Relaxed crystal structures

Sc6MoO12 (R-3), relaxed in r2SCANh:
{"group": "R-3", "cell": {"a": 9.209, "c": 8.712}, "sites": [["Sc", "18f", 0.0336, 0.2503, 0.6393], ["Mo", "3a", 0, 0, 0], ["O", "18f", 0.0252, 0.1847, 0.8801], ["O", "18f", 0.0244, 0.2172, 0.3947]]}

Sc18Mo2O30(SO6) (P-3), relaxed in r2SCANh:
{"group": "P-3", "cell": {"a": 9.118, "c": 8.696}, "sites": [["Sc", "6g", 0.0397, 0.2498, 0.3567], ["Sc", "6g", 0.0834, 0.4493, 0.6991], ["Sc", "6g", 0.1149, 0.7089, 0.9785], ["Mo", "2d", "1/3", "2/3", 0.3405], ["S", "1a", 0, 0, 0], ["O", "6g", 0.0302, 0.2199, 0.6027], ["O", "6g", 0.0319, 0.1684, 0.1077], ["O", "6g", 0.1165, 0.4753, 0.94], ["O", "6g", 0.1334, 0.6909, 0.7343], ["O", "6g", 0.148, 0.5098, 0.4564], ["O", "6g", 0.1769, 0.704, 0.2176]]}

Sc17GaMo3O36 (P1), relaxed in r2SCANh:
{"group": "P1", "cell": {"a": 8.684, "b": 9.267, "c": 9.136, "alpha": 60.22, "beta": 89.4, "gamma": 89.94}, "sites": [["Ga", "1a", 0.356, 0.7922, 0.2014], ["Sc", "1a", 0.638, 0.2499, 0.7834], ["Sc", "1a", 0.3576, 0.2248, 0.0331], ["Sc", "1a", 0.6347, 0.7806, 0.9753], ["Sc", "1a", 0.3605, 0.0345, 0.7495], ["Sc", "1a", 0.6417, 0.9689, 0.2485], ["Sc", "1a", 0.6916, 0.0822, 0.551], ["Sc", "1a", 0.9667, 0.5807, 0.1172], ["Sc", "1a", 0.6926, 0.5495, 0.3773], ["Sc", "1a", 0.9789, 0.1163, 0.2978], ["Sc", "1a", 0.6938, 0.3642, 0.0882], ["Sc", "1a", 0.9732, 0.3005, 0.5815], ["Sc", "1a", 0.0276, 0.419, 0.8807], ["Sc", "1a", 0.3154, 0.933, 0.4516], ["Sc", "1a", 0.0286, 0.8823, 0.6996], ["Sc", "1a", 0.3121, 0.4539, 0.6263], ["Sc", "1a", 0.036, 0.7015, 0.4127], ["Sc", "1a", 0.3055, 0.6316, 0.9219], ["Mo", "1a", -0.0006, 0.0029, -0.0029], ["Mo", "1a", 0.3314, 0.339, 0.3315], ["Mo", "1a", 0.6705, 0.6695, 0.6669], ["O", "1a", 0.4446, 0.1276, 0.4967], ["O", "1a", 0.5493, 0.8475, 0.5044], ["O", "1a", 0.4656, 0.4602, 0.3737], ["O", "1a", 0.5541, 0.5072, 0.6365], ["O", "1a", 0.4525, 0.3645, 0.1414], ["O", "1a", 0.5441, 0.6516, 0.8481], ["O", "1a", 0.5931, 0.7754, 0.2061], ["O", "1a", 0.3945, 0.2207, 0.8041], ["O", "1a", 0.6068, 0.1946, 0.0242], ["O", "1a", 0.3875, 0.8038, 0.9933], ["O", "1a", 0.6027, 0.0208, 0.7883], ["O", "1a", 0.3947, 0.9866, 0.2117], ["O", "1a", 0.7856, 0.4855, 0.8291], ["O", "1a", 0.8813, 0.1884, 0.8385], ["O", "1a", 0.7885, 0.8277, 0.6909], ["O", "1a", 0.877, 0.8427, 0.979], ["O", "1a", 0.7942, 0.6931, 0.4847], ["O", "1a", 0.8802, 0.974, 0.1867], ["O", "1a", 0.9411, 0.1146, 0.5261], ["O", "1a", 0.7258, 0.5515, 0.1428], ["O", "1a", 0.9383, 0.5285, 0.3582], ["O", "1a", 0.7283, 0.1392, 0.31], ["O", "1a", 0.9379, 0.3569, 0.118], ["O", "1a", 0.7297, 0.3053, 0.5506], ["O", "1a", 0.1261, 0.8254, 0.1544], ["O", "1a", 0.2067, 0.5074, 0.1791], ["O", "1a", 0.1173, 0.1642, 0.0222], ["O", "1a", 0.2172, 0.1722, 0.302], ["O", "1a", 0.1191, 0.0258, 0.813], ["O", "1a", 0.2125, 0.3047, 0.5204], ["O", "1a", 0.2729, 0.4553, 0.8549], ["O", "1a", 0.0712, 0.8826, 0.4734], ["O", "1a", 0.2733, 0.8539, 0.6996], ["O", "1a", 0.0672, 0.4781, 0.6375], ["O", "1a", 0.2852, 0.6896, 0.427], ["O", "1a", 0.0593, 0.6424, 0.8849]]}

Sc18Mo2PoO36 (P-3), relaxed in r2SCANh:
{"group": "P-3", "cell": {"a": 9.257, "c": 8.728}, "sites": [["Sc", "6g", 0.0327, 0.2508, 0.3635], ["Sc", "6g", 0.0854, 0.4513, 0.6943], ["Sc", "6g", 0.1181, 0.6987, 0.9747], ["Mo", "2d", "1/3", "2/3", 0.3339], ["Po", "1a", 0, 0, 0], ["O", "6g", 0.0237, 0.2164, 0.6064], ["O", "6g", 0.0374, 0.2025, 0.1197], ["O", "6g", 0.1174, 0.4752, 0.938], ["O", "6g", 0.1399, 0.6909, 0.7278], ["O", "6g", 0.1506, 0.5051, 0.455], ["O", "6g", 0.171, 0.6834, 0.2146]]}

Sc17AlMo3O36 (P1), relaxed in r2SCANh:
{"group": "P1", "cell": {"a": 8.661, "b": 9.274, "c": 9.121, "alpha": 60.19, "beta": 89.27, "gamma": 89.85}, "sites": [["Al", "1a", 0.3563, 0.7988, 0.1993], ["Sc", "1a", 0.638, 0.2501, 0.7837], ["Sc", "1a", 0.3558, 0.2252, 0.0333], ["Sc", "1a", 0.6303, 0.7799, 0.9791], ["Sc", "1a", 0.3607, 0.0336, 0.751], ["Sc", "1a", 0.641, 0.9678, 0.2487], ["Sc", "1a", 0.6922, 0.0826, 0.551], ["Sc", "1a", 0.9648, 0.5783, 0.1172], ["Sc", "1a", 0.6915, 0.5496, 0.3796], ["Sc", "1a", 0.9797, 0.1162, 0.2956], ["Sc", "1a", 0.6924, 0.3637, 0.089], ["Sc", "1a", 0.9737, 0.3008, 0.5812], ["Sc", "1a", 0.0279, 0.4193, 0.8795], ["Sc", "1a", 0.3169, 0.9338, 0.4506], ["Sc", "1a", 0.0301, 0.8828, 0.6978], ["Sc", "1a", 0.3137, 0.4562, 0.624], ["Sc", "1a", 0.0396, 0.7027, 0.4097], ["Sc", "1a", 0.3055, 0.632, 0.923], ["Mo", "1a", 0.0001, 0.0022, -0.0027], ["Mo", "1a", 0.3311, 0.3388, 0.332], ["Mo", "1a", 0.6719, 0.6706, 0.6669], ["O", "1a", 0.4448, 0.1264, 0.497], ["O", "1a", 0.5488, 0.8474, 0.5037], ["O", "1a", 0.4672, 0.456, 0.3757], ["O", "1a", 0.5555, 0.5076, 0.6352], ["O", "1a", 0.4517, 0.3662, 0.1394], ["O", "1a", 0.544, 0.6542, 0.8476], ["O", "1a", 0.5828, 0.7723, 0.2111], ["O", "1a", 0.3942, 0.2216, 0.8031], ["O", "1a", 0.6064, 0.1938, 0.025], ["O", "1a", 0.3852, 0.8052, 0.9974], ["O", "1a", 0.6035, 0.02, 0.7898], ["O", "1a", 0.3927, 0.9847, 0.2088], ["O", "1a", 0.7848, 0.4857, 0.8294], ["O", "1a", 0.8831, 0.1899, 0.8382], ["O", "1a", 0.7899, 0.8283, 0.6898], ["O", "1a", 0.8769, 0.8419, 0.9835], ["O", "1a", 0.7949, 0.6945, 0.4839], ["O", "1a", 0.8803, 0.9714, 0.1883], ["O", "1a", 0.942, 0.1152, 0.5245], ["O", "1a", 0.7239, 0.5517, 0.1438], ["O", "1a", 0.9386, 0.5305, 0.357], ["O", "1a", 0.7279, 0.1382, 0.3099], ["O", "1a", 0.9368, 0.357, 0.1179], ["O", "1a", 0.7305, 0.3052, 0.5506], ["O", "1a", 0.1359, 0.8342, 0.151], ["O", "1a", 0.206, 0.5078, 0.1798], ["O", "1a", 0.1153, 0.1667, 0.0229], ["O", "1a", 0.2185, 0.1723, 0.3007], ["O", "1a", 0.1182, 0.0262, 0.8114], ["O", "1a", 0.2121, 0.3045, 0.5203], ["O", "1a", 0.2734, 0.4568, 0.8539], ["O", "1a", 0.0734, 0.8826, 0.472], ["O", "1a", 0.2741, 0.8538, 0.6997], ["O", "1a", 0.0684, 0.48, 0.6356], ["O", "1a", 0.2885, 0.6887, 0.4191], ["O", "1a", 0.0587, 0.6431, 0.8847]]}

Sc18Mo2SeO36 (P-3), relaxed in r2SCANh:
{"group": "P-3", "cell": {"a": 9.162, "c": 8.707}, "sites": [["Sc", "6g", 0.0378, 0.2503, 0.3587], ["Sc", "6g", 0.0841, 0.4497, 0.6977], ["Sc", "6g", 0.1161, 0.7053, 0.9774], ["Mo", "2d", "1/3", "2/3", 0.3389], ["Se", "1a", 0, 0, 0], ["O", "6g", 0.0283, 0.2188, 0.6038], ["O", "6g", 0.033, 0.1797, 0.1124], ["O", "6g", 0.1167, 0.4753, 0.9396], ["O", "6g", 0.1353, 0.6906, 0.7323], ["O", "6g", 0.1489, 0.5084, 0.4563], ["O", "6g", 0.1753, 0.698, 0.217]]}

Sc18WMo2O36 (P-3), relaxed in r2SCANh:
{"group": "P-3", "cell": {"a": 9.214, "c": 8.714}, "sites": [["Sc", "6g", 0.0334, 0.2502, 0.3608], ["Sc", "6g", 0.083, 0.4501, 0.6938], ["Sc", "6g", 0.1169, 0.7, 0.9725], ["W", "1a", 0, 0, 0], ["Mo", "2d", "1/3", "2/3", 0.3331], ["O", "6g", 0.0242, 0.2172, 0.6052], ["O", "6g", 0.0249, 0.1849, 0.1201], ["O", "6g", 0.116, 0.4738, 0.9385], ["O", "6g", 0.1408, 0.6911, 0.7279], ["O", "6g", 0.1487, 0.5071, 0.453], ["O", "6g", 0.1738, 0.6914, 0.2133]]}

Sc18Mo2TeO36 (P-3), relaxed in r2SCANh:
{"group": "P-3", "cell": {"a": 9.218, "c": 8.714}, "sites": [["Sc", "6g", 0.0345, 0.2503, 0.361], ["Sc", "6g", 0.0842, 0.4503, 0.6951], ["Sc", "6g", 0.1174, 0.7007, 0.9749], ["Mo", "2d", "1/3", "2/3", 0.3353], ["Te", "1a", 0, 0, 0], ["O", "6g", 0.0252, 0.2174, 0.6051], ["O", "6g", 0.0308, 0.189, 0.1176], ["O", "6g", 0.1167, 0.4747, 0.9388], ["O", "6g", 0.1386, 0.6907, 0.7292], ["O", "6g", 0.1496, 0.5067, 0.4548], ["O", "6g", 0.1733, 0.6905, 0.2149]]}
